Relaxed structures from a DFT study of an O vacancy near the interface of amorphous SiO2 on amorphous InGaZnO4 (model 2)

They can include metastable forms and reference structures, such as a clean host or a free molecule. Learned potentials proposed many of the starting structures, and made any amorphous part.

A reaction's end (Ga20HIn20O149Si35Zn20, charge +1), relaxed in r2SCAN:
245
Lattice="11 0 0 0 11 0 0 0 26.7144" pbc="T T T"
In 10.983 9.02 0.046
In 8.396 5.78 0.072
Zn 9.025 1.152 0.236
O 6.987 1.443 0.191
O 3.487 9.048 0.173
O 7.248 3.94 0.536
Zn 10.746 3.511 0.579
O 6.705 6.895 0.737
O 6.772 9.469 0.905
Zn 5.879 0.16 0.993
O 9.739 10.53 0.976
Ga 2.522 10.504 1.137
Zn 2.632 7.571 1.27
O 9.72 7.786 1.264
Zn 2.392 2.518 1.707
O 3.944 6.253 1.689
O 4.215 0.027 1.822
O 9.59 2.417 1.835
O 1.399 9.18 1.875
O 1.049 4.054 1.984
O 9.082 5.308 2.075
O 1.618 0.841 2.198
In 8.471 9.201 2.227
Zn 10.711 6.537 2.308
Zn 10.564 0.674 2.433
In 7.884 3.424 2.567
In 5.717 6.648 2.579
O 3.54 3.308 2.97
O 1.469 6.823 2.968
In 2.822 5.221 3.15
O 6.598 2 3.378
O 7.462 7.632 3.441
Ga 4.542 10.243 3.491
O 8.887 10.81 3.479
O 6.758 5.06 3.628
In 0.011 3.478 3.675
Ga 1.558 8.579 3.696
Ga 8.491 5.979 3.797
O 3.459 8.774 3.778
O 6.34 10.167 3.786
Zn 4.81 2.377 4.027
Zn 1.899 0.798 4.305
O 0.135 1.554 4.302
Ga 7.345 0.654 4.423
O 9.161 4.043 4.385
O 4.435 6.249 4.413
O 10.052 6.75 4.383
O 3.836 0.613 4.513
O 0.822 9.957 4.784
O 1.528 4.576 5.015
Zn 6.928 8.673 5.124
Zn 10.021 10.94 5.098
Ga 5.752 5.147 5.314
Ga 3.716 7.708 5.452
O 4.594 3.649 5.605
O 1.751 7.695 5.577
O 8.648 1.268 5.658
In 0.278 6.142 5.956
O 5.03 9.013 5.977
Ga 2.8 3.663 6.107
O 6.66 6.74 6.117
O 8.434 9.52 6.06
O 6.176 0.939 6.231
O 2.4 1.842 6.27
In 9.034 3.201 6.376
O 7.068 4.226 6.385
In 4.288 0.046 6.52
Ga 0.997 9.264 6.595
O 10.994 0.131 7.05
O 9.576 5.288 7.044
O 3.972 6.692 7.033
Zn 6.159 2.687 7.229
Zn 7.821 0.336 7.285
Ga 7.775 5.802 7.288
O 2.61 9.871 7.282
Ga 1.003 1.667 7.446
O 10.889 3.09 7.413
Zn 5.583 7.739 7.481
Ga 9.287 8.774 7.514
H 10.378 0.028 7.792
O 2.715 4.19 7.868
O 8.041 2.259 8.116
O 0.998 6.253 8.108
O 8.348 7.385 8.303
Ga 2.933 6.024 8.363
O 4.433 0.607 8.569
Zn 10.936 4.617 8.619
O 8.539 10.113 8.7
Zn 3.367 2.635 8.89
O 5.386 3.102 8.947
O 7.181 5.309 9.032
O 5.452 8.744 9.033
O 1.73 1.517 9.112
In 3.559 9.717 9.168
Ga 0.689 7.846 9.317
O 2.585 7.741 9.569
Ga 8.611 2.695 9.794
O 4.141 5.754 9.804
Ga 8.718 6.195 9.814
Ga 5.657 4.68 9.885
O 0.506 9.613 10.024
O 10.004 1.518 10.09
O 9.494 4.403 10.119
Zn 9.8 10.585 10.14
O 10.357 7.068 10.279
In 7.047 8.954 10.297
In 5.293 1.362 10.386
Ga 0.708 2.037 10.531
O 3.74 2.684 10.853
O 1.063 3.842 10.866
O 7.363 2.151 11.082
O 3.494 10.594 11.051
Ga 3.717 7.071 11.155
O 7.891 7.14 11.172
O 6.094 10.637 11.262
O 8.7 9.741 11.548
Ga 2.762 3.924 11.689
O 5.941 4.767 11.707
In 1.578 10.139 11.747
Zn 10.595 4.695 11.923
O 5.316 7.881 11.86
O 0.904 1.12 12.098
O 3.012 5.689 12.268
In 9.657 7.951 12.291
O 2.709 8.269 12.276
In 7.548 0.385 12.507
Zn 6.95 3.411 12.634
In 6.695 6.421 12.774
In 4.391 9.648 12.759
O 10.789 6.312 12.878
Zn 1.484 7.044 13.191
O 0.307 9.087 13.283
O 2.615 3.41 13.449
O 6.166 1.9 13.488
O 8.097 4.757 13.508
O 10.347 3.482 13.605
O 8.992 0.728 13.826
O 8.159 7.594 13.839
O 2.455 10.495 13.795
In 0.951 2.119 13.9
O 5.672 10.524 14.121
In 3.477 5.071 14.3
O 5.288 6.228 14.407
Si 1.143 9.865 14.48
Si 9.18 4.121 14.571
Si 5.619 1.028 14.753
O 0.175 0.084 14.985
Si 9.53 0.001 15.134
O 2.178 6.506 15.091
O 4.15 1.508 15.243
O 8.971 9.512 15.328
O 8.298 3.049 15.414
Si 8.167 8.124 15.371
O 4.03 8.248 15.603
O 1.642 2.472 15.745
O 9.85 5.038 15.748
Si 5.301 7.243 15.709
O 1.435 8.918 15.744
O 6.598 8.165 15.803
O 6.609 1.17 16.038
Si 2.526 7.777 16.059
Si 3.167 2.4 16.153
O 3.893 3.969 16.164
O 9.2 0.814 16.479
Si 7.995 1.884 16.488
O 8.868 7.254 16.515
O 5.083 6.222 16.948
Si 9.399 5.848 17.086
Si 4.652 4.745 17.439
O 2.558 7.533 17.637
O 3.172 1.939 17.686
O 5.922 3.898 17.873
O 8.233 5.083 17.907
O 7.987 2.441 17.999
O 10.561 6.172 18.162
O 0.747 0.775 18.415
Si 7.407 3.845 18.527
O 3.623 4.833 18.651
Si 2.016 1.764 18.8
Si 2.576 7.92 19.212
O 1.393 3.181 19.265
O 9.857 9.774 19.261
O 2.993 9.454 19.478
Si 10.849 0.048 19.57
Si 10.851 6.547 19.723
O 1.127 7.53 19.785
O 2.884 1.08 19.988
O 3.646 7.036 20.02
O 7.375 3.866 20.135
Si 3.789 5.444 20.154
O 9.92 1.134 20.359
O 9.679 7.423 20.44
O 0.118 5.144 20.511
Si 2.55 10.602 20.545
Si 9.277 8.987 20.607
O 0.952 10.501 20.638
Si 1.251 3.985 20.664
O 5.251 5.218 20.724
O 2.647 4.731 21.037
O 7.684 9.05 20.968
Si 6.49 4.438 21.372
Si 9.383 0.588 21.798
O 0.979 2.86 21.796
O 9.808 9.975 21.841
O 7.76 0.541 21.898
O 3.174 10.48 22.002
O 7.333 5.471 22.25
Si 7.225 10.016 22.222
O 5.874 3.237 22.26
O 5.634 9.877 22.331
O 10.031 1.508 22.954
Si 4.385 10.608 23.037
Si 0.455 2.256 23.189
O 4.858 1.104 23.405
O 9.614 4.984 23.399
O 8.803 7.401 23.366
Si 8.252 5.875 23.513
Si 5.306 2.628 23.623
O 7.827 9.734 23.713
O 1.376 1.206 24.041
O 3.958 3.375 24.197
O 0.468 3.472 24.241
O 0.931 6.007 24.298
Si 8.855 8.666 24.375
O 3.868 9.923 24.4
Si 10.77 4.89 24.494
O 6.459 2.801 24.767
O 3.188 7.354 24.833
O 10.296 9.168 24.832
O 7.545 5.626 24.917
Si 2.039 6.369 25.418
Si 3.97 8.665 25.394
O 5.549 8.317 25.468
Si 1.202 1.255 25.664
Si 3.461 3.522 25.725
O 8.141 8.183 25.785
O 2.739 4.952 25.939
O 10.225 4.906 26.046
O 10.782 1.823 26.208
O 2.383 2.348 26.264
O 1.517 10.8 26.294
Si 6.366 2.897 26.383
Si 6.72 8.242 26.541
O 1.28 7.138 26.629
O 4.759 3.172 26.685

A reaction's end (Ga20HIn20O149Si35Zn20, charge +1), relaxed in r2SCAN:
245
Lattice="11 0 0 0 11 0 0 0 26.7144" pbc="T T T"
In 8.407 5.764 0.077
In 0.005 9.004 0.054
O 7.013 1.423 0.183
O 3.526 9.031 0.155
Zn 9.054 1.132 0.253
O 7.269 3.918 0.529
Zn 10.76 3.494 0.583
O 6.717 6.882 0.748
O 6.8 9.453 0.919
Zn 5.904 0.144 0.988
O 9.76 10.512 1.003
Ga 2.56 10.485 1.117
Zn 2.672 7.538 1.236
O 9.747 7.775 1.281
Zn 2.403 2.501 1.701
O 3.963 6.226 1.695
O 9.607 2.398 1.848
O 1.454 9.138 1.829
O 4.248 10.995 1.825
O 1.062 4.035 1.989
O 9.088 5.295 2.08
O 1.642 0.815 2.178
Zn 10.724 6.52 2.327
In 8.496 9.183 2.256
Zn 10.58 0.643 2.474
In 7.893 3.41 2.565
In 5.727 6.641 2.596
O 3.571 3.284 2.948
O 1.487 6.789 2.987
In 2.843 5.189 3.159
O 6.623 1.974 3.38
O 7.477 7.616 3.462
Ga 4.585 10.224 3.5
O 8.945 10.768 3.538
O 6.757 5.038 3.635
Ga 1.623 8.553 3.644
In 0.014 3.458 3.677
Ga 8.494 5.954 3.807
O 3.523 8.732 3.765
O 6.383 10.149 3.813
Zn 4.832 2.365 4.03
Zn 1.931 0.771 4.261
O 0.168 1.542 4.312
Ga 7.385 0.638 4.428
O 9.162 4.029 4.384
O 4.437 6.222 4.422
O 10.058 6.732 4.386
O 3.867 0.601 4.508
O 0.931 9.958 4.657
O 1.537 4.536 5.026
Zn 6.975 8.655 5.168
Zn 10.058 10.933 5.189
Ga 5.741 5.118 5.326
Ga 3.74 7.692 5.461
O 4.571 3.616 5.615
O 1.756 7.722 5.61
O 8.653 1.267 5.675
In 0.294 6.121 5.934
O 5.058 8.992 5.989
Ga 2.771 3.586 6.141
O 6.666 6.715 6.12
O 8.475 9.501 6.128
O 6.195 0.943 6.264
O 2.4 1.767 6.345
In 9.024 3.192 6.378
O 7.055 4.21 6.398
In 4.321 0.063 6.524
Ga 1.131 9.394 6.495
O 9.582 5.244 7.043
O 3.974 6.655 7.035
O 0.003 10.863 6.995
Zn 7.859 0.347 7.31
Zn 6.145 2.687 7.266
Ga 7.785 5.785 7.294
O 2.713 9.88 7.289
Ga 0.874 1.445 7.381
O 10.874 2.968 7.399
Zn 5.592 7.706 7.485
Ga 9.298 8.843 7.635
O 2.713 4.119 7.904
O 8.028 2.275 8.143
O 0.992 6.14 8.05
Ga 2.909 5.977 8.341
O 8.345 7.376 8.286
O 4.418 0.633 8.602
Zn 10.957 4.512 8.578
Zn 3.285 2.475 8.838
O 8.383 10.098 8.794
O 5.359 3.13 8.974
Ga 0.581 7.857 8.992
O 1.589 1.329 9.105
O 7.188 5.311 9.052
O 5.447 8.687 9.055
In 3.613 9.685 9.181
H 0.908 10.611 9.391
O 2.466 7.792 9.499
Ga 8.557 2.798 9.808
O 4.102 5.795 9.797
Ga 8.749 6.266 9.803
Ga 5.634 4.723 9.87
O 0.49 9.921 9.96
O 9.505 4.484 10.108
Zn 9.63 10.751 10.136
O 9.93 1.637 10.213
O 10.36 7.272 10.235
In 7.037 8.996 10.303
In 5.3 1.423 10.396
Ga 0.685 2.048 10.534
O 3.621 2.61 10.81
O 1.049 3.851 10.825
O 7.322 2.207 11.097
Ga 3.653 7.097 11.131
O 3.477 10.572 11.056
O 7.884 7.175 11.169
O 6.075 10.672 11.273
Ga 2.754 3.931 11.649
O 8.692 9.794 11.579
O 5.878 4.792 11.708
In 1.586 10.177 11.804
Zn 10.584 4.706 11.897
O 5.269 7.891 11.865
O 0.907 1.15 12.115
O 2.972 5.701 12.244
In 9.637 7.992 12.287
O 2.661 8.282 12.256
In 7.521 0.422 12.533
Zn 6.907 3.451 12.646
O 10.755 6.334 12.834
In 6.67 6.447 12.757
In 4.391 9.654 12.767
Zn 1.459 7.03 13.161
O 0.287 9.129 13.271
O 2.615 3.421 13.418
O 6.135 1.932 13.496
O 8.066 4.785 13.503
O 10.33 3.523 13.591
O 8.988 0.773 13.83
O 8.137 7.615 13.833
O 2.453 10.485 13.831
In 0.93 2.165 13.899
O 5.666 10.55 14.126
In 3.47 5.08 14.274
O 5.275 6.238 14.401
Si 1.121 9.874 14.498
Si 9.157 4.154 14.559
Si 5.596 1.054 14.761
O 0.162 0.098 15.001
Si 9.515 0.029 15.134
O 2.159 6.505 15.068
O 4.123 1.523 15.24
O 8.938 9.544 15.308
O 8.29 3.073 15.405
Si 8.144 8.15 15.363
O 4.003 8.254 15.587
O 1.625 2.516 15.739
O 9.827 5.076 15.732
Si 5.281 7.255 15.702
O 1.394 8.9 15.745
O 6.576 8.18 15.799
O 6.589 1.207 16.042
Si 2.502 7.769 16.046
Si 3.148 2.425 16.15
O 3.881 3.987 16.157
O 9.18 0.835 16.481
Si 7.983 1.914 16.484
O 8.861 7.294 16.509
O 5.065 6.239 16.945
Si 9.383 5.881 17.076
Si 4.641 4.76 17.433
O 2.545 7.523 17.624
O 3.156 1.949 17.676
O 5.914 3.915 17.861
O 8.21 5.121 17.891
O 7.988 2.477 17.992
O 10.55 6.184 18.152
O 0.743 0.776 18.415
Si 7.397 3.877 18.517
O 3.621 4.835 18.654
Si 2.012 1.765 18.799
Si 2.572 7.917 19.198
O 1.391 3.18 19.266
O 9.864 9.769 19.263
O 2.984 9.454 19.457
Si 10.851 0.046 19.573
Si 10.848 6.544 19.715
O 1.127 7.523 19.778
O 2.889 1.077 19.977
O 3.648 7.041 20.008
O 7.371 3.897 20.125
Si 3.785 5.449 20.158
O 9.919 1.129 20.363
O 9.682 7.418 20.441
O 0.11 5.139 20.499
Si 2.555 10.599 20.534
Si 9.286 8.982 20.609
O 0.958 10.505 20.64
Si 1.246 3.986 20.664
O 5.241 5.224 20.743
O 2.637 4.742 21.037
O 7.694 9.042 20.97
Si 6.491 4.447 21.375
Si 9.389 0.58 21.805
O 0.979 2.861 21.796
O 9.818 9.969 21.844
O 7.767 0.529 21.91
O 3.191 10.47 21.985
Si 7.238 10.001 22.23
O 5.893 3.229 22.252
O 7.339 5.473 22.256
O 5.647 9.856 22.324
O 10.04 1.501 22.958
Si 4.401 10.594 23.024
Si 0.463 2.248 23.19
O 4.88 1.088 23.389
O 9.623 4.971 23.403
O 8.824 7.389 23.376
Si 8.264 5.866 23.519
Si 5.328 2.612 23.613
O 7.837 9.716 23.72
O 1.389 1.196 24.035
O 3.978 3.356 24.187
O 0.477 3.459 24.248
O 0.949 5.989 24.287
Si 8.871 8.654 24.386
O 3.888 9.902 24.384
Si 10.783 4.879 24.497
O 6.482 2.781 24.756
O 3.219 7.332 24.818
O 10.309 9.165 24.842
O 7.556 5.614 24.922
Si 2.064 6.35 25.402
Si 4.003 8.645 25.377
O 5.584 8.306 25.462
Si 1.221 1.24 25.659
Si 3.485 3.503 25.716
O 8.166 8.164 25.799
O 2.766 4.935 25.925
O 10.241 4.896 26.05
O 10.803 1.806 26.212
O 2.403 2.334 26.256
O 1.544 10.785 26.281
Si 6.389 2.875 26.373
O 1.308 7.117 26.612
Si 6.742 8.228 26.552
O 4.782 3.15 26.673

A reaction's end (Ga20HIn20O149Si35Zn20, charge +1), relaxed in r2SCAN:
245
Lattice="11 0 0 0 11 0 0 0 26.7144" pbc="T T T"
In 8.404 5.795 0.034
In 0.012 9.072 0.032
O 3.567 9.08 0.136
Zn 9.067 1.194 0.25
O 7.032 1.464 0.169
Zn 10.782 3.548 0.547
O 7.284 3.954 0.49
O 6.72 6.914 0.721
Zn 5.923 0.169 0.939
O 6.83 9.491 0.882
O 9.775 10.58 1.004
Ga 2.589 10.541 1.085
Zn 2.687 7.584 1.185
O 9.757 7.86 1.258
Zn 2.435 2.558 1.671
O 3.965 6.274 1.655
O 4.269 0.079 1.783
O 9.627 2.468 1.835
O 1.489 9.183 1.775
O 1.088 4.093 1.941
O 9.098 5.358 2.037
O 1.666 0.875 2.136
Zn 10.736 6.597 2.272
In 8.51 9.253 2.257
Zn 10.612 0.695 2.468
In 7.899 3.474 2.541
In 5.719 6.719 2.569
O 3.603 3.341 2.916
O 1.488 6.844 2.981
In 2.854 5.239 3.122
O 6.645 2.053 3.38
O 7.468 7.687 3.433
Ga 4.623 10.325 3.46
In 0.001 3.533 3.611
O 6.755 5.103 3.589
Ga 1.686 8.634 3.58
O 8.976 10.818 3.561
O 3.592 8.811 3.708
Ga 8.482 6.018 3.759
O 6.418 10.228 3.772
Zn 4.853 2.45 4.036
Zn 1.978 0.912 4.216
O 0.198 1.637 4.275
O 10.022 6.871 4.298
Ga 7.402 0.719 4.439
O 9.175 4.119 4.363
O 4.449 6.295 4.378
O 3.895 0.68 4.493
O 0.98 10.096 4.52
O 1.546 4.603 4.956
Zn 7.012 8.725 5.148
Zn 10.108 0.051 5.178
Ga 5.747 5.182 5.292
Ga 3.8 7.783 5.419
O 1.798 7.893 5.505
O 4.546 3.718 5.607
O 8.697 1.322 5.684
In 0.321 6.246 5.73
O 5.133 9.047 5.981
O 6.689 6.757 6.075
O 6.241 1.019 6.172
Ga 2.755 3.707 6.152
O 8.438 9.54 6.234
O 2.404 1.892 6.347
O 7.061 4.232 6.338
Ga 1.268 9.584 6.321
In 9.037 3.24 6.387
In 4.406 0.115 6.501
O 0.091 10.913 6.941
O 9.569 5.285 6.985
O 4.008 6.739 6.982
Zn 6.154 2.732 7.229
Ga 7.78 5.812 7.248
O 2.791 9.966 7.197
Zn 7.858 0.345 7.324
Ga 0.919 1.507 7.422
O 10.844 2.998 7.497
Zn 5.647 7.749 7.482
O 1.014 6.356 7.678
Ga 9.214 8.816 7.751
O 2.584 4.331 7.9
O 7.972 2.25 8.143
Zn 0.094 4.727 8.345
Ga 2.85 6.244 8.29
O 8.255 7.325 8.38
O 4.681 0.373 8.571
Zn 3.174 2.803 8.94
O 5.202 3.116 8.864
Ga 0.393 7.935 8.897
O 8.27 10.071 8.889
O 7.071 5.234 8.951
O 1.696 1.474 9.111
In 3.583 9.62 9.124
O 5.346 8.458 9.185
O 2.267 7.886 9.278
O 10.544 6.36 9.74
Ga 5.528 4.686 9.815
O 4.043 5.856 9.783
Ga 8.582 5.991 9.824
Ga 8.496 2.608 9.85
O 9.908 1.45 10.161
Zn 9.605 10.569 10.242
In 5.194 1.338 10.322
In 6.955 8.929 10.364
Ga 0.633 1.95 10.53
O 9.113 4.258 10.47
O 10.951 9.133 10.56
H 10.847 6.338 10.718
O 3.707 2.734 10.856
O 0.956 3.734 10.962
O 3.326 10.565 10.965
O 7.182 2.04 11.084
O 8.062 7.132 11.175
Ga 3.908 6.958 11.286
O 5.897 10.603 11.331
O 5.931 4.831 11.626
Ga 2.645 3.867 11.745
O 8.475 9.772 11.716
In 1.494 9.991 11.705
Zn 10.372 4.488 11.991
O 5.438 7.845 11.984
O 0.849 1.004 12.098
O 2.792 8.2 12.152
O 3.031 5.62 12.315
O 10.876 6.37 12.257
In 9.676 8.122 12.306
Zn 6.851 3.4 12.542
In 7.361 0.37 12.613
In 4.364 9.695 12.693
In 6.828 6.372 12.79
Zn 1.492 6.997 13.087
O 0.394 8.877 13.426
O 2.573 3.358 13.503
O 8.073 4.663 13.509
O 6.116 1.986 13.598
O 10.34 3.453 13.697
O 2.457 10.419 13.748
O 8.93 0.742 13.835
In 0.932 2.034 13.893
O 8.338 7.449 13.886
O 5.656 10.566 14.115
In 3.468 5.03 14.328
O 5.323 6.128 14.382
Si 1.185 9.815 14.523
Si 9.127 4.065 14.622
Si 5.583 1.046 14.814
O 0.156 0.029 14.923
O 2.144 6.527 15.03
Si 9.506 10.988 15.107
O 4.099 1.459 15.296
O 8.962 9.489 15.276
Si 8.221 8.074 15.378
O 8.272 3.019 15.495
O 4.07 8.167 15.571
O 9.787 5.071 15.73
Si 5.338 7.16 15.666
O 6.631 8.091 15.713
O 1.591 2.403 15.761
O 1.534 8.975 15.844
Si 2.56 7.749 16.048
O 6.581 1.132 16.101
Si 3.114 2.374 16.177
O 3.854 3.942 16.179
O 9.195 0.762 16.483
Si 7.982 1.825 16.538
O 8.887 7.287 16.602
O 5.135 6.159 16.926
Si 9.372 5.837 17.109
Si 4.659 4.703 17.443
O 2.614 7.45 17.619
O 3.152 1.946 17.714
O 5.907 3.822 17.879
O 8.191 5.051 17.88
O 7.994 2.389 18.046
O 10.545 6.097 18.185
O 0.731 0.777 18.415
Si 7.397 3.804 18.529
O 3.638 4.835 18.655
Si 1.993 1.763 18.82
Si 2.586 7.9 19.18
O 1.383 3.188 19.271
O 9.836 9.77 19.256
O 2.996 9.442 19.423
Si 10.843 0.031 19.566
Si 10.858 6.535 19.725
O 1.119 7.536 19.721
O 2.858 1.065 20
O 3.63 7.033 20.039
O 7.393 3.868 20.132
Si 3.804 5.443 20.16
O 9.938 1.126 20.368
O 9.69 7.417 20.438
O 0.153 5.161 20.546
Si 2.546 10.568 20.516
Si 9.281 8.979 20.608
O 0.95 10.447 20.608
Si 1.27 3.987 20.676
O 5.279 5.244 20.706
O 2.681 4.707 21.046
O 7.691 9.038 20.969
Si 6.514 4.463 21.36
Si 9.395 0.582 21.805
O 0.987 2.853 21.79
O 9.816 9.967 21.842
O 7.772 0.536 21.895
O 3.179 10.427 21.968
O 5.898 3.265 22.243
O 7.368 5.505 22.215
Si 7.235 10.011 22.217
O 5.645 9.88 22.303
O 10.039 1.508 22.959
Si 4.392 10.613 22.994
Si 0.461 2.261 23.185
O 4.847 1.123 23.325
O 9.643 4.999 23.367
O 8.853 7.417 23.352
Si 8.284 5.894 23.484
Si 5.319 2.632 23.588
O 7.828 9.728 23.711
O 1.396 1.218 24.024
O 3.98 3.39 24.165
O 0.482 3.486 24.228
O 0.97 6.018 24.253
Si 8.883 8.681 24.365
O 3.903 9.946 24.373
Si 10.799 4.913 24.465
O 6.474 2.777 24.732
O 3.236 7.373 24.802
O 10.31 9.22 24.821
O 7.561 5.631 24.876
Si 2.075 6.39 25.375
O 5.609 8.343 25.429
Si 4.028 8.683 25.357
Si 1.233 1.279 25.647
Si 3.494 3.544 25.694
O 8.186 8.166 25.772
O 2.775 4.975 25.901
O 10.25 4.944 26.015
O 10.817 1.848 26.198
O 2.417 2.372 26.232
Si 6.398 2.907 26.348
O 1.555 10.82 26.259
Si 6.762 8.259 26.526
O 4.793 3.194 26.65
O 1.311 7.161 26.578

A reaction's end (Ga20HIn20O149Si35Zn20, charge +1), relaxed in r2SCAN:
245
Lattice="11 0 0 0 11 0 0 0 26.7144" pbc="T T T"
In 10.986 9.038 0.049
In 8.392 5.771 0.069
O 3.535 9.047 0.147
Zn 9.038 1.172 0.245
O 6.999 1.45 0.192
O 7.253 3.943 0.538
Zn 10.756 3.526 0.577
O 6.707 6.895 0.743
O 6.802 9.471 0.901
Zn 5.902 0.155 0.986
O 9.746 10.556 1.001
Ga 2.56 10.516 1.086
Zn 2.664 7.553 1.205
O 9.742 7.832 1.307
Zn 2.395 2.552 1.683
O 3.942 6.238 1.693
O 4.235 0.03 1.807
O 9.594 2.443 1.833
O 1.452 9.167 1.784
O 1.056 4.087 1.98
O 1.644 0.856 2.14
O 9.076 5.336 2.088
Zn 10.699 6.567 2.349
In 8.482 9.234 2.267
Zn 10.591 0.7 2.439
In 7.886 3.439 2.576
In 5.711 6.656 2.584
O 3.514 3.299 3.003
O 1.47 6.832 2.992
In 2.825 5.227 3.173
O 6.619 2.012 3.396
O 7.45 7.641 3.454
Ga 4.568 10.262 3.482
O 6.736 5.067 3.638
Ga 1.619 8.606 3.587
O 8.95 10.807 3.554
In 0.004 3.556 3.679
Ga 8.474 5.989 3.821
O 3.508 8.764 3.753
O 6.371 10.193 3.753
Zn 4.835 2.408 4.05
Zn 1.964 0.891 4.215
O 0.184 1.627 4.259
Ga 7.375 0.663 4.447
O 9.148 4.078 4.398
O 4.414 6.261 4.421
O 10.031 6.774 4.419
O 3.877 0.634 4.509
O 0.966 10.055 4.555
Zn 10.109 0.091 5.144
O 1.508 4.617 5.055
Zn 6.88 8.676 5.108
Ga 5.724 5.149 5.33
Ga 3.709 7.731 5.456
O 4.549 3.666 5.631
O 1.699 7.816 5.626
O 8.664 1.317 5.671
In 0.266 6.2 5.995
O 5.039 9.017 5.962
Ga 2.742 3.632 6.149
O 6.636 6.719 6.139
O 8.268 9.567 6.128
O 6.199 0.981 6.219
O 2.377 1.812 6.312
In 9.04 3.23 6.399
O 7.058 4.219 6.383
Ga 1.218 9.552 6.359
In 4.343 0.088 6.526
O 0.043 10.896 6.926
O 3.939 6.71 7.03
O 9.578 5.294 7.089
Zn 7.852 0.383 7.311
Zn 6.156 2.702 7.258
Ga 7.747 5.774 7.317
O 2.745 9.878 7.275
Ga 0.899 1.469 7.425
O 10.88 2.994 7.426
Zn 5.57 7.745 7.486
H 10.622 8.457 7.476
Ga 9.017 8.825 7.596
O 2.661 4.188 7.907
O 8.028 2.271 8.131
O 0.989 6.274 8.14
Ga 2.937 6.016 8.373
O 8.219 7.358 8.359
O 4.461 0.604 8.593
Zn 10.997 4.542 8.621
O 8.353 10.107 8.805
Zn 3.313 2.571 8.873
O 5.339 3.097 8.951
O 1.685 1.436 9.091
O 7.194 5.209 9.059
O 5.421 8.7 9.067
In 3.582 9.723 9.197
Ga 0.717 7.771 9.431
O 2.598 7.731 9.596
Ga 8.607 2.695 9.807
O 4.153 5.759 9.805
Ga 8.69 6.152 9.84
Ga 5.638 4.653 9.905
O 0.498 9.56 10.006
O 9.97 1.495 10.136
O 9.508 4.383 10.131
Zn 9.801 10.561 10.054
O 10.308 7.055 10.293
In 7.011 8.942 10.342
In 5.292 1.37 10.409
Ga 0.692 2.003 10.514
O 3.694 2.646 10.842
O 1.052 3.82 10.831
O 7.345 2.156 11.085
O 3.474 10.584 11.072
Ga 3.725 7.065 11.17
O 7.867 7.111 11.194
O 6.076 10.636 11.303
O 8.714 9.73 11.55
Ga 2.745 3.909 11.674
O 5.904 4.743 11.732
In 1.557 10.123 11.747
Zn 10.592 4.676 11.919
O 5.31 7.879 11.887
O 0.9 1.105 12.093
O 2.998 5.675 12.257
In 9.633 7.94 12.306
O 2.699 8.258 12.288
In 7.588 0.389 12.478
Zn 6.93 3.396 12.658
In 6.68 6.4 12.793
In 4.375 9.651 12.786
O 10.784 6.301 12.869
Zn 1.471 7.039 13.201
O 0.297 9.075 13.288
O 2.594 3.403 13.436
O 6.17 1.862 13.485
O 8.087 4.744 13.507
O 10.345 3.478 13.605
O 8.998 0.747 13.831
O 2.439 10.49 13.802
In 0.941 2.101 13.895
O 8.147 7.574 13.854
O 5.641 10.494 14.169
In 3.46 5.059 14.292
O 5.274 6.211 14.419
Si 1.131 9.855 14.486
Si 9.176 4.116 14.57
Si 5.615 1.008 14.761
O 0.165 0.073 14.995
Si 9.52 0.004 15.136
O 2.166 6.494 15.092
O 4.149 1.517 15.236
O 8.939 9.522 15.313
O 8.297 3.047 15.417
Si 8.156 8.123 15.378
O 4.019 8.236 15.604
O 1.635 2.466 15.738
O 9.841 5.046 15.74
Si 5.29 7.232 15.717
O 1.423 8.904 15.748
O 6.591 8.145 15.821
O 6.603 1.172 16.047
Si 3.159 2.397 16.147
Si 2.516 7.764 16.06
O 3.879 3.968 16.164
O 9.193 0.811 16.486
Si 7.991 1.884 16.492
O 8.887 7.274 16.52
O 5.071 6.217 16.96
Si 9.393 5.855 17.08
Si 4.64 4.737 17.441
O 2.549 7.522 17.639
O 3.166 1.933 17.679
O 5.91 3.889 17.875
O 8.21 5.098 17.883
O 7.989 2.451 18
O 10.554 6.158 18.164
O 0.743 0.772 18.413
Si 7.4 3.855 18.518
O 3.615 4.825 18.656
Si 2.012 1.762 18.795
Si 2.571 7.915 19.211
O 1.39 3.179 19.259
O 9.86 9.767 19.263
O 2.989 9.45 19.475
Si 10.848 0.044 19.57
Si 10.848 6.54 19.721
O 1.12 7.527 19.783
O 2.882 1.078 19.982
O 3.64 7.032 20.022
O 7.384 3.89 20.127
Si 3.784 5.44 20.157
O 9.918 1.128 20.36
O 9.677 7.416 20.44
O 0.117 5.14 20.512
Si 2.55 10.601 20.54
Si 9.281 8.98 20.608
O 0.952 10.5 20.639
Si 1.248 3.982 20.658
O 5.246 5.216 20.728
O 2.643 4.726 21.04
O 7.689 9.041 20.968
Si 6.498 4.45 21.366
Si 9.386 0.581 21.801
O 0.973 2.856 21.786
O 9.811 9.968 21.845
O 7.764 0.532 21.905
O 3.179 10.485 21.995
O 7.334 5.49 22.244
Si 7.231 10.005 22.222
O 5.904 3.239 22.255
O 5.639 9.872 22.312
O 10.031 1.506 22.956
Si 4.398 10.611 23.02
Si 0.453 2.258 23.182
O 4.879 1.105 23.389
O 9.61 4.976 23.393
O 8.827 7.396 23.374
Si 8.255 5.876 23.51
Si 5.328 2.627 23.613
O 7.821 9.716 23.717
O 1.383 1.215 24.029
O 3.978 3.376 24.18
O 0.468 3.475 24.235
O 0.936 6.006 24.271
Si 8.866 8.664 24.38
O 3.897 9.922 24.385
Si 10.773 4.894 24.484
O 6.473 2.799 24.764
O 3.21 7.354 24.806
O 10.298 9.19 24.837
O 7.543 5.623 24.912
Si 2.05 6.374 25.384
Si 4.007 8.658 25.368
O 5.586 8.308 25.45
Si 1.214 1.267 25.651
Si 3.477 3.531 25.705
O 8.169 8.163 25.796
O 2.755 4.961 25.909
O 10.23 4.918 26.039
O 10.799 1.833 26.211
O 2.395 2.363 26.247
O 1.538 10.807 26.26
Si 6.375 2.9 26.38
Si 6.742 8.239 26.544
O 1.293 7.141 26.594
O 4.768 3.182 26.675
